Relaxed structures from a DFT study of CH2C(C)C adsorbed on Ru(0001)

They can include metastable forms and reference structures, such as a clean host or a free molecule. Learned potentials proposed many of the starting structures, and made any amorphous part.

A slab (C4H2Ru64), relaxed in rev-vdW-DF2 with the first 32 atoms held:
70
Lattice="10.8425 0 0 -5.4212 9.3898 0 0 0 22.5" pbc="T T F"
Ru 0 1.565 6
Ru 2.711 1.565 6
Ru 5.421 1.565 6
Ru 8.132 1.565 6
Ru -1.355 3.912 6
Ru 1.355 3.912 6
Ru 4.066 3.912 6
Ru 6.777 3.912 6
Ru -2.711 6.26 6
Ru 0 6.26 6
Ru 2.711 6.26 6
Ru 5.421 6.26 6
Ru -4.066 8.607 6
Ru -1.355 8.607 6
Ru 1.355 8.607 6
Ru 4.066 8.607 6
Ru 1.355 0.783 8.138
Ru 4.066 0.783 8.138
Ru 6.777 0.783 8.138
Ru 9.487 0.783 8.138
Ru 0 3.13 8.138
Ru 2.711 3.13 8.138
Ru 5.421 3.13 8.138
Ru 8.132 3.13 8.138
Ru -1.355 5.477 8.138
Ru 1.355 5.477 8.138
Ru 4.066 5.477 8.138
Ru 6.777 5.477 8.138
Ru -2.711 7.825 8.138
Ru 0 7.825 8.138
Ru 2.711 7.825 8.138
Ru 5.421 7.825 8.138
Ru 2.68 1.577 10.234
Ru 5.481 1.595 10.223
Ru -1.351 8.567 10.236
Ru 0.004 1.566 10.265
Ru 8.145 1.556 10.271
Ru -1.358 3.905 10.277
Ru 1.373 3.896 10.284
Ru 4.053 3.902 10.284
Ru 6.783 3.918 10.271
Ru -2.702 6.253 10.265
Ru 0 6.268 10.285
Ru 2.71 6.253 10.275
Ru 5.426 6.253 10.271
Ru -4.063 8.6 10.298
Ru 1.345 8.596 10.289
Ru 4.071 8.603 10.272
Ru 4.133 0.823 12.228
Ru 9.496 0.778 12.335
Ru 8.141 3.126 12.332
Ru -0.032 3.153 12.335
Ru 5.466 3.164 12.346
Ru -1.351 5.433 12.334
Ru 1.355 5.475 12.342
Ru 4.05 5.454 12.337
Ru 6.78 5.487 12.335
Ru 2.688 7.817 12.335
Ru 5.419 7.817 12.342
Ru 1.288 0.734 12.421
Ru 6.829 0.808 12.351
Ru -2.783 7.782 12.42
Ru 2.709 3.142 12.463
Ru 0.015 7.809 12.461
C 2.7 1.421 13.641
C -1.478 8.661 13.635
C 3.826 0.635 14.237
C 5.076 1.352 14.386
H 5.951 0.785 14.732
H 5.034 2.395 14.728

A slab (C4H2Ru64), relaxed in rev-vdW-DF2 with the first 32 atoms held:
70
Lattice="10.8425 0 0 -5.4212 9.3898 0 0 0 22.5" pbc="T T F"
Ru 0 1.565 6
Ru 2.711 1.565 6
Ru 5.421 1.565 6
Ru 8.132 1.565 6
Ru -1.355 3.912 6
Ru 1.355 3.912 6
Ru 4.066 3.912 6
Ru 6.777 3.912 6
Ru -2.711 6.26 6
Ru 0 6.26 6
Ru 2.711 6.26 6
Ru 5.421 6.26 6
Ru -4.066 8.607 6
Ru -1.355 8.607 6
Ru 1.355 8.607 6
Ru 4.066 8.607 6
Ru 1.355 0.783 8.138
Ru 4.066 0.783 8.138
Ru 6.777 0.783 8.138
Ru 9.487 0.783 8.138
Ru 0 3.13 8.138
Ru 2.711 3.13 8.138
Ru 5.421 3.13 8.138
Ru 8.132 3.13 8.138
Ru -1.355 5.477 8.138
Ru 1.355 5.477 8.138
Ru 4.066 5.477 8.138
Ru 6.777 5.477 8.138
Ru -2.711 7.825 8.138
Ru 0 7.825 8.138
Ru 2.711 7.825 8.138
Ru 5.421 7.825 8.138
Ru 6.786 3.873 10.233
Ru -2.671 6.272 10.233
Ru 5.371 6.289 10.222
Ru 0.007 1.559 10.274
Ru 2.724 1.557 10.273
Ru 5.427 1.573 10.284
Ru 8.133 1.557 10.268
Ru -1.349 3.909 10.302
Ru 1.364 3.91 10.274
Ru 4.089 3.897 10.288
Ru 0.007 6.262 10.268
Ru 2.71 6.254 10.273
Ru -4.041 8.595 10.288
Ru -1.36 8.598 10.284
Ru 1.372 8.598 10.279
Ru 4.071 8.61 10.273
Ru 6.715 5.513 12.228
Ru 6.777 0.739 12.332
Ru 1.378 0.762 12.335
Ru 4.067 0.782 12.349
Ru 9.488 0.789 12.334
Ru 0.007 3.126 12.342
Ru 2.74 3.12 12.335
Ru 1.35 5.473 12.334
Ru 4.025 5.497 12.349
Ru 0.038 7.846 12.332
Ru 2.708 7.827 12.335
Ru 5.384 7.851 12.349
Ru 8.208 3.087 12.421
Ru -1.28 5.432 12.421
Ru 5.413 3.116 12.46
Ru -2.703 7.838 12.46
C 6.91 3.967 13.64
C -2.691 6.117 13.639
C 7.028 5.332 14.237
C 5.78 6.053 14.389
H 4.902 5.489 14.734
H 5.83 7.096 14.734

A slab (C4H2Ru64), relaxed in rev-vdW-DF2 with the first 32 atoms held:
70
Lattice="10.8425 0 0 -5.4212 9.3898 0 0 0 22.5" pbc="T T F"
Ru 0 1.565 6
Ru 2.711 1.565 6
Ru 5.421 1.565 6
Ru 8.132 1.565 6
Ru -1.355 3.912 6
Ru 1.355 3.912 6
Ru 4.066 3.912 6
Ru 6.777 3.912 6
Ru -2.711 6.26 6
Ru 0 6.26 6
Ru 2.711 6.26 6
Ru 5.421 6.26 6
Ru -4.066 8.607 6
Ru -1.355 8.607 6
Ru 1.355 8.607 6
Ru 4.066 8.607 6
Ru 1.355 0.783 8.138
Ru 4.066 0.783 8.138
Ru 6.777 0.783 8.138
Ru 9.487 0.783 8.138
Ru 0 3.13 8.138
Ru 2.711 3.13 8.138
Ru 5.421 3.13 8.138
Ru 8.132 3.13 8.138
Ru -1.355 5.477 8.138
Ru 1.355 5.477 8.138
Ru 4.066 5.477 8.138
Ru 6.777 5.477 8.138
Ru -2.711 7.825 8.138
Ru 0 7.825 8.138
Ru 2.711 7.825 8.138
Ru 5.421 7.825 8.138
Ru 5.407 1.581 10.223
Ru 4.072 8.595 10.246
Ru 8.139 1.546 10.286
Ru 0.005 1.563 10.272
Ru 2.72 1.56 10.271
Ru -1.352 3.901 10.268
Ru 1.353 3.914 10.278
Ru 4.069 3.904 10.272
Ru 6.787 3.898 10.278
Ru -2.702 6.258 10.263
Ru 0.012 6.257 10.27
Ru 2.72 6.257 10.252
Ru 5.427 6.255 10.267
Ru -4.067 8.608 10.265
Ru -1.343 8.609 10.269
Ru 1.366 8.599 10.273
Ru 1.4 0.801 12.325
Ru 4.076 0.777 12.318
Ru 0.021 3.148 12.331
Ru 2.713 3.126 12.325
Ru 5.436 3.125 12.319
Ru 8.129 3.17 12.34
Ru 4.063 5.443 12.321
Ru -1.353 5.473 12.32
Ru 1.371 5.505 12.336
Ru 6.782 5.471 12.328
Ru -2.715 7.827 12.327
Ru -0.021 7.791 12.341
Ru 6.703 0.798 12.401
Ru 5.549 7.756 12.403
Ru 9.538 0.878 12.516
Ru 2.656 7.761 12.476
C 4.229 8.337 13.68
C 7.806 0.045 13.767
C 9.097 0.063 14.425
C 9.816 1.237 14.773
H 0.008 1.137 15.107
H 9.261 2.098 15.15

A slab (C4H2Ru64), relaxed in rev-vdW-DF2 with the first 32 atoms held:
70
Lattice="10.8425 0 0 -5.4212 9.3898 0 0 0 22.5" pbc="T T F"
Ru 0 1.565 6
Ru 2.711 1.565 6
Ru 5.421 1.565 6
Ru 8.132 1.565 6
Ru -1.355 3.912 6
Ru 1.355 3.912 6
Ru 4.066 3.912 6
Ru 6.777 3.912 6
Ru -2.711 6.26 6
Ru 0 6.26 6
Ru 2.711 6.26 6
Ru 5.421 6.26 6
Ru -4.066 8.607 6
Ru -1.355 8.607 6
Ru 1.355 8.607 6
Ru 4.066 8.607 6
Ru 1.355 0.783 8.138
Ru 4.066 0.783 8.138
Ru 6.777 0.783 8.138
Ru 9.487 0.783 8.138
Ru 0 3.13 8.138
Ru 2.711 3.13 8.138
Ru 5.421 3.13 8.138
Ru 8.132 3.13 8.138
Ru -1.355 5.477 8.138
Ru 1.355 5.477 8.138
Ru 4.066 5.477 8.138
Ru 6.777 5.477 8.138
Ru -2.711 7.825 8.138
Ru 0 7.825 8.138
Ru 2.711 7.825 8.138
Ru 5.421 7.825 8.138
Ru 1.357 3.897 10.235
Ru -0.024 6.27 10.227
Ru 2.719 6.271 10.235
Ru 2.705 1.547 10.257
Ru 0.002 1.579 10.292
Ru 5.43 1.557 10.277
Ru 8.143 1.56 10.275
Ru -1.327 3.896 10.288
Ru 4.08 3.92 10.293
Ru 6.788 3.909 10.276
Ru -2.718 6.254 10.273
Ru 5.414 6.258 10.293
Ru -4.056 8.594 10.277
Ru -1.36 8.608 10.261
Ru 1.376 8.607 10.279
Ru 4.068 8.602 10.278
Ru 1.353 0.73 12.328
Ru 4.064 0.781 12.324
Ru 6.796 0.767 12.335
Ru 9.492 0.781 12.347
Ru 5.457 3.094 12.34
Ru 8.177 3.123 12.338
Ru -1.38 5.493 12.327
Ru 1.262 5.526 12.284
Ru 6.795 5.471 12.335
Ru -2.704 7.821 12.331
Ru -0.03 7.834 12.317
Ru 5.458 7.841 12.337
Ru 2.795 3.039 12.359
Ru 2.719 7.876 12.438
Ru 0.058 3.17 12.485
Ru 4.146 5.41 12.505
C 1.631 4.021 13.649
C 2.556 6.31 13.631
C 2.676 4.979 14.215
C 3.998 4.646 14.663
H 4.223 3.608 14.927
H 4.552 5.414 15.209
